Relaxed structures from a DFT study of an O vacancy holding one H in amorphous In-Zn oxide (In:Zn = 2:1)

They can include metastable forms and reference structures, such as a clean host or a free molecule. Learned potentials proposed many of the starting structures, and made any amorphous part.

A periodic cell (HIn48O95Zn24, charge +1), relaxed in r2SCAN:
168
Lattice="13.0828 0 0 0 13.0828 0 0 0 13.0828" pbc="T T T"
In 8.268 7.653 0.032
Zn 9.695 3.689 0.164
O 4.981 11.419 0.255
O 10.517 1.877 0.429
O 6.065 7.928 0.415
O 5.456 1.178 0.642
O 0.333 2.943 0.59
O 0.15 7.822 0.611
O 3.273 8.915 0.827
O 3.048 3.233 0.867
O 11.022 4.971 0.938
O 8.125 12.925 0.917
O 8.114 9.642 0.969
O 10.759 10.658 1.003
O 0.441 11.114 0.98
O 2.299 0.154 1.061
O 8.158 2.942 1.232
O 10.338 7.803 1.164
In 6.035 9.936 1.155
O 5.404 5.277 1.279
Zn 4.225 12.891 1.437
Zn 1.774 1.923 1.602
O 8.025 6.282 1.678
O 1.212 5.338 1.897
In 3.375 5.082 2.009
In 6.991 1.154 2.095
In 12.668 4.047 2.241
In 7.091 4.375 2.222
Zn 10.097 1.644 2.324
Zn 1.814 11.783 2.31
Zn 0.383 7.115 2.418
In 5.863 7.137 2.398
In 9.723 9.41 2.439
In 11.987 11.544 2.405
In 10.061 6.17 2.498
O 3.456 10.919 2.701
O 3.865 6.926 3.045
In 3.06 8.847 3.01
O 11.176 3.033 3.139
O 6.043 9.183 3.111
O 5.123 0.113 3.222
O 11.118 0.119 3.277
O 0.964 2.254 3.384
O 12.078 5.998 3.421
O 6.308 2.744 3.476
O 1.058 8.553 3.493
O 8.685 10.853 3.639
O 8.611 1.132 3.652
O 3.68 3.875 3.721
O 0.497 11.975 3.747
O 11.39 9.926 3.82
O 9.066 4.846 3.876
O 6.373 5.713 3.88
O 9.24 7.891 3.972
In 12.857 0.846 4.412
Zn 4.706 1.643 4.365
In 4.539 11.438 4.364
Zn 0.224 9.982 4.456
In 9.537 12.485 4.566
Zn 2.177 3.115 4.671
In 7.383 9.709 4.76
In 10.438 3.669 4.944
In 8.038 6.386 4.877
In 7.53 2.231 5.14
In 4.933 4.759 5.052
O 3.683 9.365 5.051
In 12.95 6.119 5.322
Zn 10.51 8.866 5.28
O 11.529 1.972 5.648
O 6.093 11.053 5.67
O 3.151 12.037 5.748
O 1.156 4.329 5.768
O 6.737 7.933 5.781
O 5.978 1.159 5.937
O 3.485 2.158 5.879
In 4.671 7.965 6.236
O 6.402 3.895 6.258
O 11.591 4.773 6.302
O 11.591 7.662 6.32
O 0.512 10.316 6.342
O 10.926 12.226 6.314
O 0.654 0.768 6.405
O 9.066 2.858 6.397
O 4.073 6.008 6.421
O 8.965 9.603 6.395
O 8.445 12.94 6.37
O 1.244 7.06 6.493
O 8.681 6.087 6.794
In 2.606 10.283 6.77
In 12.909 3.051 6.923
In 2.667 0.492 6.997
Zn 12.784 12.061 6.955
In 6.373 12.548 7.1
In 10.195 1.108 7.187
Zn 0.085 8.488 7.201
In 5.216 2.466 7.536
In 2.253 5.476 7.45
In 8.093 8.045 7.569
In 9.337 11.313 7.675
In 7.985 4.27 7.774
In 10.805 6.167 7.76
O 3.683 8.834 7.799
O 4.641 0.399 8.123
O 11.644 2.087 8.404
O 1.012 3.898 8.47
O 3.932 3.872 8.473
O 2.466 11.563 8.467
O 7.022 2.586 8.653
O 6.453 8.407 8.731
O 7.327 11.523 8.674
O 9.897 4.507 8.792
O 9.545 7.405 8.933
O 0.743 8.988 8.895
O 12.736 12.278 8.927
O 9.747 13.078 8.935
O 12.46 6.205 9.019
O 2.037 1.102 9.061
Zn 2.454 2.917 9.348
O 10.185 10.299 9.287
O 2.568 6.346 9.41
In 0.019 1.194 9.688
O 7.334 5.23 9.658
In 3.667 8.216 9.762
In 1.008 10.788 9.831
Zn 10.603 3.09 9.906
In 3.538 12.762 9.864
Zn 12.958 4.605 9.96
Zn 6.788 7.016 10.127
In 6.654 10.036 10.14
Zn 8.208 12.852 10.189
In 4.093 4.982 10.294
In 0.579 7.415 10.252
In 11.142 11.891 10.31
Zn 9.18 5.474 10.388
In 9.979 8.604 10.545
O 4.611 9.956 10.574
In 7.191 3.144 10.672
O 12.328 2.981 10.794
O 4.962 6.813 10.825
O 7.778 8.425 11.133
O 4.548 0.737 11.244
O 2.72 3.543 11.165
O 9.224 3.581 11.313
O 2.142 8.617 11.272
O 12.652 10.857 11.346
O 2.32 11.68 11.334
O 7.504 1.2 11.352
O 11.927 8.175 11.364
O 5.464 3.893 11.527
O 7.254 11.491 11.509
O 12.922 0.48 11.623
O 0.252 5.676 11.657
O 9.812 12.643 11.652
O 9.671 6.615 11.822
H 9.885 9.83 11.951
Zn 6.101 12.998 12.218
In 3.47 10.232 12.321
Zn 12.165 1.984 12.543
In 4.282 2.432 12.455
Zn 8.969 1.101 12.646
Zn 0.984 12.42 12.627
In 1.575 4.421 12.742
In 11.633 6.559 12.736
Zn 4.943 6.448 12.77
In 8.909 11.267 12.929
O 3.039 5.988 13.003
In 12.343 9.627 12.96
Zn 2.042 7.651 13.056

A periodic cell (HIn48O95Zn24, charge +1), relaxed in HSE06:
168
Lattice="13.0828 0 0 0 13.0828 0 0 0 13.0828" pbc="T T T"
In 8.273 7.652 0.046
Zn 9.683 3.696 0.166
O 4.997 11.393 0.271
O 10.522 1.893 0.42
O 6.07 7.931 0.434
O 5.468 1.18 0.642
O 0.342 2.986 0.594
O 0.112 7.85 0.614
O 3.24 8.94 0.818
O 3.059 3.25 0.856
O 11.015 4.994 0.941
O 8.134 12.932 0.899
O 8.124 9.653 0.959
O 10.754 10.655 1.012
O 0.417 11.139 0.976
O 2.318 0.165 1.08
O 8.144 2.965 1.241
O 10.305 7.798 1.182
In 6.06 9.929 1.163
O 5.391 5.287 1.288
Zn 4.246 12.883 1.441
Zn 1.78 1.945 1.602
O 8.017 6.271 1.679
O 1.205 5.353 1.921
In 3.363 5.108 2.018
In 7.015 1.172 2.073
In 12.653 4.083 2.221
In 7.06 4.381 2.212
Zn 10.134 1.646 2.327
Zn 1.807 11.787 2.304
Zn 0.367 7.139 2.424
In 5.869 7.136 2.405
In 9.72 9.412 2.442
In 11.981 11.536 2.413
In 10.048 6.171 2.505
O 3.44 10.914 2.727
O 3.877 6.956 3.026
In 3.062 8.855 3.009
O 11.195 3.052 3.145
O 6.075 9.175 3.104
O 5.131 0.091 3.228
O 11.124 0.111 3.287
O 0.981 2.226 3.392
O 12.071 6.016 3.431
O 6.316 2.733 3.473
O 1.073 8.572 3.482
O 8.614 1.13 3.643
O 3.672 3.933 3.732
O 8.699 10.838 3.661
O 0.487 11.974 3.742
O 11.395 9.915 3.812
O 9.094 4.869 3.902
O 6.381 5.712 3.884
O 9.224 7.893 3.971
In 12.87 0.843 4.413
Zn 4.733 1.611 4.377
In 4.53 11.433 4.37
Zn 0.235 9.992 4.457
In 9.53 12.487 4.558
Zn 2.182 3.126 4.663
In 7.379 9.705 4.767
In 10.445 3.663 4.947
In 8.038 6.391 4.879
In 7.534 2.225 5.13
In 4.945 4.762 5.06
O 3.687 9.363 5.066
In 12.924 6.101 5.332
Zn 10.503 8.854 5.274
O 11.549 1.975 5.648
O 6.098 11.061 5.651
O 1.137 4.315 5.773
O 6.726 7.935 5.786
O 3.197 12.03 5.795
O 3.496 2.144 5.854
O 6.003 1.16 5.957
In 4.662 7.963 6.238
O 6.402 3.885 6.256
O 11.578 4.767 6.312
O 11.58 7.651 6.328
O 0.543 10.309 6.347
O 10.921 12.223 6.309
O 0.664 0.737 6.392
O 9.069 2.837 6.379
O 4.063 6.01 6.407
O 8.954 9.591 6.398
O 8.446 12.919 6.358
O 1.219 7.037 6.485
O 8.662 6.087 6.794
In 2.626 10.29 6.796
In 12.897 3.06 6.932
In 2.672 0.511 6.981
Zn 12.787 12.053 6.957
In 6.361 12.536 7.091
In 10.209 1.088 7.171
Zn 0.092 8.485 7.195
In 2.244 5.483 7.438
In 5.237 2.457 7.541
In 8.099 8.038 7.568
In 9.311 11.309 7.656
In 7.99 4.27 7.769
In 10.805 6.167 7.772
O 3.684 8.822 7.81
O 4.632 0.41 8.123
O 11.649 2.065 8.393
O 3.95 3.836 8.472
O 1.009 3.913 8.457
O 2.469 11.553 8.499
O 7.035 2.601 8.649
O 6.489 8.415 8.739
O 7.304 11.523 8.662
O 9.892 4.507 8.78
O 9.541 7.395 8.933
O 0.702 8.996 8.908
O 12.724 12.269 8.938
O 9.742 13.056 8.908
O 2.014 1.115 9.042
O 12.444 6.208 9.041
Zn 2.439 2.931 9.346
O 10.128 10.275 9.268
O 2.594 6.319 9.383
In 0.002 1.175 9.697
O 7.333 5.23 9.65
In 3.652 8.182 9.768
In 1.007 10.786 9.842
Zn 10.599 3.094 9.892
In 3.501 12.804 9.86
Zn 12.982 4.612 9.974
Zn 6.776 7.017 10.13
In 6.658 10.027 10.143
Zn 8.207 12.841 10.173
In 4.115 4.957 10.267
In 0.54 7.433 10.259
In 11.111 11.833 10.268
Zn 9.169 5.471 10.388
In 9.957 8.589 10.547
O 4.638 9.867 10.606
In 7.2 3.138 10.662
O 12.315 2.979 10.772
O 4.953 6.778 10.826
O 2.723 3.568 11.162
O 7.779 8.417 11.153
O 4.517 0.726 11.264
O 7.516 1.198 11.332
O 9.213 3.584 11.307
O 2.125 8.588 11.25
O 12.635 10.865 11.328
O 2.338 11.653 11.336
O 11.902 8.188 11.374
O 5.466 3.853 11.5
O 7.258 11.487 11.495
O 13.015 0.53 11.644
O 9.831 12.623 11.632
O 0.249 5.692 11.674
O 9.667 6.615 11.831
H 9.899 9.841 11.937
Zn 6.11 13.008 12.209
In 3.499 10.221 12.314
Zn 12.188 2.007 12.541
In 4.286 2.433 12.459
Zn 8.996 1.083 12.621
Zn 1.036 12.44 12.642
In 1.592 4.442 12.741
In 11.623 6.58 12.744
Zn 4.914 6.479 12.781
In 12.33 9.658 12.95
In 8.91 11.271 12.916
O 3.02 6.011 13.041
Zn 2.012 7.674 13.056

A periodic cell (In48O96Zn24), relaxed in r2SCAN:
168
Lattice="13.0828 0 0 0 13.0828 0 0 0 13.0828" pbc="T T T"
In 8.304 7.713 0.016
Zn 9.693 3.72 0.172
O 5 11.426 0.244
O 10.524 1.916 0.449
O 6.059 7.971 0.403
O 5.447 1.186 0.646
O 0.328 2.982 0.624
O 0.075 7.862 0.587
O 3.235 8.896 0.816
O 3.042 3.247 0.875
O 11.019 5.005 0.935
O 8.107 12.97 0.886
O 8.123 9.687 0.954
O 0.414 11.058 1.017
O 2.318 0.149 1.104
O 8.124 2.976 1.194
O 10.329 7.858 1.152
In 6.074 9.977 1.167
O 10.693 10.789 1.161
O 5.387 5.308 1.267
Zn 4.227 12.891 1.438
Zn 1.757 1.913 1.593
O 8.016 6.319 1.659
O 1.203 5.381 1.917
In 3.36 5.114 2.01
In 6.995 1.187 2.079
In 7.08 4.399 2.206
Zn 10.143 1.63 2.333
In 12.661 4.087 2.251
Zn 1.809 11.766 2.299
Zn 0.337 7.16 2.391
In 5.869 7.158 2.378
In 10.053 6.212 2.482
In 9.696 9.451 2.461
In 12.031 11.537 2.47
O 3.466 10.909 2.681
In 3.039 8.848 2.984
O 11.181 3.051 3.142
O 3.88 6.945 3.065
O 6.051 9.192 3.11
O 5.13 0.102 3.226
O 11.145 0.133 3.311
O 0.962 2.238 3.394
O 12.061 6.026 3.421
O 6.3 2.749 3.483
O 1.046 8.551 3.499
O 8.622 1.145 3.628
O 3.657 3.889 3.708
O 8.642 10.865 3.664
O 9.065 4.852 3.846
O 0.536 11.965 3.796
O 6.364 5.71 3.859
O 11.38 9.922 3.877
O 9.24 7.88 3.957
In 12.874 0.835 4.445
Zn 4.694 1.614 4.371
In 4.516 11.434 4.36
Zn 0.222 9.968 4.486
In 9.539 12.489 4.55
Zn 2.17 3.108 4.664
In 7.353 9.704 4.78
In 10.415 3.657 4.938
In 8.029 6.381 4.853
In 4.941 4.729 5.03
O 3.645 9.364 5.034
In 7.52 2.191 5.141
In 12.946 6.101 5.318
Zn 10.501 8.84 5.291
O 11.515 1.964 5.656
O 6.054 11.039 5.679
O 1.139 4.304 5.774
O 6.7 7.905 5.767
O 3.14 12.031 5.756
O 5.958 1.14 5.942
O 3.47 2.141 5.872
In 4.617 7.927 6.172
O 6.387 3.869 6.257
O 11.583 4.749 6.289
O 11.582 7.633 6.328
O 10.913 12.214 6.297
O 8.423 12.948 6.334
O 0.629 0.747 6.442
O 9.05 2.841 6.39
O 4.059 5.967 6.403
O 8.927 9.555 6.368
O 0.502 10.304 6.367
O 1.243 7.041 6.488
O 8.66 6.053 6.764
In 2.598 10.274 6.781
In 12.891 3.018 6.944
In 2.646 0.478 7.013
Zn 12.745 12.028 7.009
In 6.353 12.531 7.106
In 10.181 1.078 7.19
Zn 0.07 8.469 7.202
In 2.241 5.437 7.441
In 5.196 2.452 7.538
In 8.059 8.008 7.556
In 9.316 11.282 7.631
In 10.796 6.12 7.746
In 7.969 4.249 7.765
O 3.703 8.82 7.772
O 4.622 0.395 8.131
O 11.627 2.037 8.421
O 3.899 3.84 8.478
O 0.996 3.883 8.472
O 2.466 11.558 8.47
O 7.32 11.464 8.623
O 7.004 2.573 8.652
O 6.451 8.383 8.748
O 9.88 4.459 8.777
O 9.483 7.289 8.916
O 0.788 8.965 8.871
O 9.719 12.998 8.899
O 12.463 6.163 8.988
O 12.676 12.2 8.982
O 1.989 1.08 9.066
O 10.271 10.143 9.07
Zn 2.409 2.889 9.375
O 2.583 6.333 9.386
In 13.034 1.097 9.741
O 7.317 5.212 9.654
In 3.711 8.207 9.736
In 1.038 10.751 9.841
Zn 10.569 3.052 9.914
In 3.514 12.785 9.884
Zn 12.923 4.566 9.963
Zn 6.799 7.006 10.145
In 6.697 10.036 10.142
In 0.63 7.367 10.206
Zn 8.26 12.894 10.203
In 4.091 4.966 10.287
Zn 9.173 5.457 10.375
In 11.05 11.616 10.368
In 10.028 8.514 10.459
O 4.662 9.92 10.581
In 7.172 3.153 10.671
O 12.274 2.959 10.804
O 4.965 6.794 10.822
O 7.813 8.421 11.117
O 4.565 0.759 11.234
O 2.717 3.545 11.169
O 2.183 8.598 11.234
O 7.497 1.221 11.349
O 9.205 3.583 11.321
O 11.995 8.102 11.259
O 2.378 11.651 11.334
O 12.783 10.927 11.414
O 5.449 3.889 11.532
O 7.301 11.532 11.471
O 0.269 5.64 11.64
O 9.884 12.774 11.618
O 0.095 0.616 11.725
O 9.686 6.601 11.811
O 10.205 10.009 11.851
Zn 6.119 13.01 12.215
In 3.507 10.199 12.313
In 4.268 2.431 12.463
Zn 8.977 1.154 12.636
Zn 12.18 1.987 12.574
Zn 0.945 12.283 12.621
In 1.582 4.421 12.749
In 11.657 6.555 12.692
Zn 4.9 6.513 12.774
In 12.101 9.646 12.907
In 8.968 11.332 12.917
O 3.007 6.024 13.013
Zn 1.961 7.684 13.033

A periodic cell (In48O96Zn24), relaxed in HSE06:
168
Lattice="13.0828 0 0 0 13.0828 0 0 0 13.0828" pbc="T T T"
In 8.306 7.709 0.028
Zn 9.68 3.722 0.17
O 5.006 11.4 0.265
O 10.526 1.926 0.442
O 6.061 7.964 0.42
O 5.459 1.189 0.646
O 0.337 3.006 0.619
O 0.046 7.876 0.589
O 3.209 8.925 0.808
O 3.051 3.257 0.863
O 11.012 5.023 0.935
O 8.124 9.689 0.949
O 8.114 12.971 0.873
O 0.381 11.086 1.008
O 2.33 0.156 1.107
O 8.113 2.997 1.206
O 10.299 7.851 1.172
In 6.085 9.96 1.171
O 10.685 10.78 1.169
O 5.377 5.311 1.278
Zn 4.24 12.889 1.439
Zn 1.765 1.925 1.595
O 8.009 6.306 1.661
O 1.196 5.383 1.934
In 3.352 5.129 2.018
In 7.018 1.202 2.058
In 12.642 4.116 2.22
In 7.053 4.404 2.2
Zn 10.174 1.632 2.337
Zn 1.797 11.771 2.28
Zn 0.325 7.174 2.396
In 5.875 7.155 2.385
In 10.041 6.212 2.488
In 9.691 9.45 2.464
In 12.016 11.531 2.477
O 3.439 10.898 2.715
O 3.889 6.965 3.038
In 3.043 8.85 2.99
O 11.202 3.067 3.146
O 6.078 9.181 3.105
O 5.126 0.082 3.234
O 11.146 0.126 3.324
O 0.987 2.201 3.405
O 12.057 6.036 3.427
O 6.311 2.736 3.475
O 1.061 8.563 3.488
O 8.623 1.143 3.624
O 3.656 3.941 3.725
O 8.66 10.85 3.688
O 0.522 11.964 3.783
O 9.094 4.875 3.874
O 6.374 5.711 3.867
O 11.387 9.91 3.869
O 9.225 7.884 3.96
In 12.886 0.829 4.446
Zn 4.72 1.591 4.382
In 4.505 11.43 4.365
Zn 0.233 9.976 4.48
In 9.531 12.491 4.55
Zn 2.178 3.115 4.66
In 7.351 9.705 4.786
In 10.426 3.654 4.939
In 8.033 6.388 4.859
In 4.948 4.747 5.044
In 7.524 2.194 5.129
O 3.656 9.354 5.056
In 12.922 6.085 5.323
Zn 10.494 8.837 5.288
O 11.535 1.969 5.653
O 6.058 11.05 5.66
O 1.126 4.295 5.775
O 6.699 7.914 5.776
O 3.174 12.023 5.793
O 3.481 2.126 5.856
O 5.985 1.145 5.96
In 4.628 7.938 6.201
O 6.383 3.866 6.253
O 11.573 4.747 6.297
O 11.572 7.624 6.333
O 10.911 12.216 6.298
O 8.428 12.928 6.328
O 0.642 0.724 6.43
O 9.054 2.829 6.369
O 4.052 5.984 6.398
O 8.923 9.559 6.38
O 0.53 10.295 6.367
O 1.219 7.019 6.476
O 8.642 6.059 6.77
In 2.616 10.279 6.799
In 12.887 3.028 6.944
In 2.653 0.49 7
Zn 12.75 12.021 7.007
In 6.35 12.522 7.097
In 10.194 1.069 7.175
Zn 0.079 8.464 7.193
In 2.231 5.451 7.431
In 5.215 2.446 7.54
In 8.077 8.011 7.557
In 9.305 11.292 7.633
In 7.974 4.255 7.76
In 10.803 6.124 7.758
O 3.7 8.816 7.794
O 4.617 0.404 8.129
O 11.637 2.028 8.403
O 3.921 3.815 8.477
O 1.002 3.891 8.455
O 2.47 11.552 8.491
O 7.012 2.597 8.647
O 7.302 11.471 8.621
O 6.487 8.394 8.748
O 9.877 4.465 8.768
O 9.5 7.302 8.914
O 0.754 8.967 8.881
O 9.712 13.009 8.879
O 12.461 6.16 9
O 12.67 12.192 8.987
O 1.976 1.089 9.055
O 10.22 10.158 9.094
Zn 2.408 2.9 9.366
O 2.594 6.314 9.368
O 7.322 5.217 9.649
In 13.025 1.088 9.729
In 3.692 8.181 9.75
In 1.037 10.746 9.838
Zn 10.569 3.057 9.897
In 3.486 12.814 9.879
Zn 12.955 4.569 9.97
Zn 6.786 7.011 10.143
In 6.696 10.029 10.145
In 0.602 7.377 10.209
Zn 8.256 12.883 10.191
In 4.106 4.946 10.264
Zn 9.167 5.458 10.376
In 11.052 11.601 10.365
In 10.012 8.515 10.472
O 4.68 9.848 10.613
In 7.182 3.15 10.661
O 12.273 2.954 10.778
O 4.955 6.764 10.82
O 7.811 8.415 11.132
O 2.72 3.563 11.164
O 2.166 8.572 11.219
O 4.534 0.744 11.253
O 7.505 1.223 11.333
O 9.199 3.585 11.313
O 11.976 8.099 11.263
O 2.384 11.632 11.326
O 12.779 10.913 11.399
O 5.45 3.855 11.504
O 7.297 11.522 11.464
O 9.879 12.746 11.601
O 0.08 0.613 11.706
O 0.268 5.647 11.654
O 9.681 6.603 11.821
O 10.208 10.001 11.862
Zn 6.127 13.018 12.208
In 3.524 10.2 12.31
In 4.275 2.43 12.464
Zn 8.996 1.133 12.618
Zn 12.195 2.007 12.561
Zn 0.945 12.286 12.602
In 1.6 4.435 12.748
In 11.649 6.566 12.693
Zn 4.879 6.529 12.782
In 12.096 9.66 12.904
In 8.963 11.323 12.909
O 2.993 6.039 13.046
Zn 1.945 7.703 13.035

A periodic cell (HIn48O95Zn24, charge +1), relaxed in r2SCAN:
168
Lattice="13.0828 0 0 0 13.0828 0 0 0 13.0828" pbc="T T T"
In 8.284 7.602 0.008
In 8.869 11.404 0.012
Zn 9.738 3.702 0.176
O 4.982 11.428 0.246
O 10.563 1.896 0.428
O 6.12 7.856 0.39
O 5.474 1.155 0.633
O 0.349 2.938 0.574
O 0.244 7.809 0.596
O 3.394 8.95 0.82
O 3.057 3.209 0.876
O 11.058 4.979 0.935
O 8.136 9.635 0.89
O 10.747 10.626 0.905
O 2.295 0.129 1.038
O 0.438 11.128 1.008
O 10.364 7.794 1.127
In 5.996 9.867 1.075
O 8.305 13.072 1.089
O 8.204 2.941 1.246
O 5.445 5.227 1.311
Zn 4.222 12.879 1.44
Zn 1.77 1.897 1.588
O 8.076 6.27 1.668
O 1.236 5.303 1.897
In 3.4 5.042 2.011
In 6.965 1.182 2.138
In 12.679 4.017 2.248
Zn 10.046 1.611 2.31
In 7.167 4.382 2.258
Zn 1.821 11.775 2.326
Zn 0.472 7.099 2.417
In 5.883 7.127 2.396
In 9.724 9.384 2.408
In 11.947 11.546 2.379
In 10.104 6.176 2.505
O 3.461 10.918 2.749
O 3.881 6.898 3.01
O 11.163 3.008 3.122
In 3.156 8.845 3.095
O 6.064 9.189 3.053
O 5.108 0.157 3.22
O 11.081 0.096 3.278
O 0.953 2.249 3.369
O 12.116 6 3.392
O 6.32 2.774 3.473
O 1.125 8.557 3.487
O 8.694 10.853 3.602
O 8.602 1.148 3.721
O 3.71 3.837 3.732
O 0.469 11.975 3.728
O 11.398 9.91 3.76
O 9.067 4.845 3.861
O 6.405 5.728 3.879
O 9.307 7.867 3.931
Zn 4.676 1.724 4.339
In 12.837 0.836 4.397
Zn 0.225 9.978 4.417
In 4.57 11.482 4.386
In 9.514 12.476 4.605
Zn 2.161 3.124 4.662
In 7.37 9.76 4.751
In 10.408 3.628 4.928
In 8.07 6.418 4.868
In 4.922 4.84 5.037
O 3.831 9.343 5.13
In 7.51 2.268 5.161
In 12.924 6.118 5.314
Zn 10.487 8.906 5.287
O 11.505 1.946 5.639
O 1.129 4.328 5.745
O 6.777 7.982 5.706
O 6.133 11.135 5.697
O 3.098 12.061 5.681
O 5.945 1.197 5.914
O 3.447 2.176 5.888
O 6.364 3.923 6.258
O 11.563 4.76 6.273
O 11.562 7.658 6.29
O 0.501 10.302 6.315
O 0.625 0.762 6.399
O 9.054 2.858 6.419
O 3.996 6.046 6.369
O 8.978 9.645 6.401
O 10.903 12.179 6.353
O 8.458 12.947 6.426
O 1.176 7.04 6.538
In 4.776 7.962 6.529
In 2.604 10.297 6.694
O 8.635 6.071 6.787
In 12.889 3.057 6.898
In 2.641 0.496 6.968
Zn 12.767 12.042 6.954
In 6.39 12.65 7.129
In 10.191 1.079 7.195
Zn 0.056 8.497 7.193
In 2.25 5.485 7.447
In 5.163 2.511 7.508
In 7.939 8.045 7.588
In 10.767 6.151 7.715
In 7.959 4.271 7.777
O 3.439 8.823 7.847
In 9.306 11.278 7.795
O 4.598 0.448 8.091
O 11.642 2.091 8.384
O 5.978 7.736 8.408
O 2.473 11.588 8.42
O 0.966 3.945 8.455
O 3.886 3.906 8.469
O 6.97 2.587 8.65
H 7.783 9.522 8.739
O 9.896 4.476 8.773
O 7.297 11.809 8.805
O 9.479 7.351 8.855
O 12.752 12.26 8.931
O 2.02 1.138 9.042
O 0.464 9.016 8.952
O 9.831 13.065 8.985
O 12.34 6.25 9.104
Zn 2.396 2.962 9.344
O 2.56 6.353 9.429
In 0.013 1.197 9.648
O 10.111 10.358 9.572
O 7.368 5.173 9.714
In 3.814 8.164 9.748
In 1.048 10.773 9.791
In 3.523 12.82 9.821
Zn 10.608 3.066 9.89
Zn 12.907 4.634 9.955
Zn 6.751 6.965 10.069
In 0.618 7.414 10.241
In 6.801 10.132 10.19
Zn 8.258 12.939 10.221
In 4.07 4.974 10.304
Zn 9.215 5.413 10.386
In 10.014 8.475 10.437
In 11.23 11.954 10.424
O 4.774 9.888 10.574
In 7.18 3.148 10.672
O 12.347 2.98 10.774
O 4.989 6.756 10.899
O 7.843 8.405 11.077
O 4.55 0.764 11.217
O 2.704 3.536 11.173
O 2.211 8.632 11.232
O 9.248 3.538 11.322
O 2.368 11.687 11.289
O 7.506 1.22 11.399
O 11.856 8.25 11.428
O 12.765 10.875 11.401
O 12.856 0.445 11.579
O 5.455 3.9 11.552
O 0.263 5.709 11.651
O 7.274 11.508 11.66
O 9.804 12.625 11.722
O 9.703 6.6 11.786
Zn 6.059 13.005 12.19
In 3.522 10.232 12.256
Zn 12.185 1.991 12.519
In 4.282 2.428 12.464
Zn 0.971 12.38 12.576
Zn 8.982 1.184 12.664
In 11.662 6.574 12.749
In 1.576 4.436 12.751
Zn 5.023 6.298 12.786
O 3.072 5.962 13.016
In 12.45 9.615 12.993
Zn 2.166 7.671 13.053
